Relaxed point defects in Hg2ZnCdS4 (I-42m)

Each is one defect in a periodic cell, named by the atoms that it adds and removes. Nearby atoms may have rearranged, and its site needn't be the most stable one. Unless it was free, the lattice is the bulk crystal's, which may come from another functional.

One Zn vacancy (Cd8Hg16S32Zn7), relaxed in r2SCAN:
63
Lattice="-11.5661 0 0 0 -11.5661 0 17.3491 17.3491 11.5122" pbc="T T T"
Zn -11.396 -5.783 0
Zn -5.864 -5.783 0
Zn -5.652 0 0
Cd -2.873 -2.872 0.075
Cd -8.595 -2.75 0.129
S -10.066 0.759 0.725
S -7.205 -7.201 1.311
S -1.339 -7.095 1.282
S -4.445 -4.463 1.326
S 1.379 -4.339 1.348
S -1.313 -1.336 1.26
S -6.917 -1.37 1.407
S -4.367 1.391 1.374
Hg 2.941 0.011 2.736
Hg 2.882 -5.741 2.815
Hg -2.891 -0.195 2.754
Hg -2.904 -5.729 2.879
Hg -0.157 -2.806 2.868
Hg -5.774 2.904 2.854
Hg -5.702 -2.97 2.988
Hg -0.457 3.154 3.155
S 1.568 -1.521 4.332
S 4.266 -4.308 4.431
S 4.205 1.535 4.36
S -4.232 4.235 4.408
S 1.499 4.246 4.356
S -1.526 -4.276 4.458
S -4.219 -1.54 4.482
S -1.611 1.447 4.469
Zn 2.906 -2.863 5.69
Cd 0.086 -0.008 5.722
Cd 5.783 0.029 5.706
Zn 2.853 2.903 5.706
Zn 8.637 2.88 5.806
Cd 0 5.754 5.807
Cd 5.869 5.791 5.79
Zn 8.689 8.647 5.823
S 4.172 4.336 7.044
S 1.564 7.323 7.031
S 1.551 1.548 7.105
S 4.257 10.059 7.055
S 10.049 10.091 7.082
S 7.282 1.537 7.156
S 9.988 4.248 7.153
S 7.351 7.304 7.181
Hg 5.326 2.629 8.358
Hg 11.647 8.753 8.525
Hg 5.626 8.589 8.645
Hg 2.879 11.512 8.634
Hg 11.575 2.879 8.658
Hg 8.665 11.524 8.697
Hg 8.724 5.772 8.777
Hg 2.892 5.978 8.759
S 12.982 4.392 10.139
S 10.432 7.153 10.105
S 7.162 10.122 10.164
S 12.904 10.246 10.186
S 4.444 12.878 10.23
S 10.144 12.984 10.201
S 4.47 7.119 10.253
S 7.283 5.024 10.788
Cd 8.754 8.533 11.384
Cd 14.476 8.655 11.438
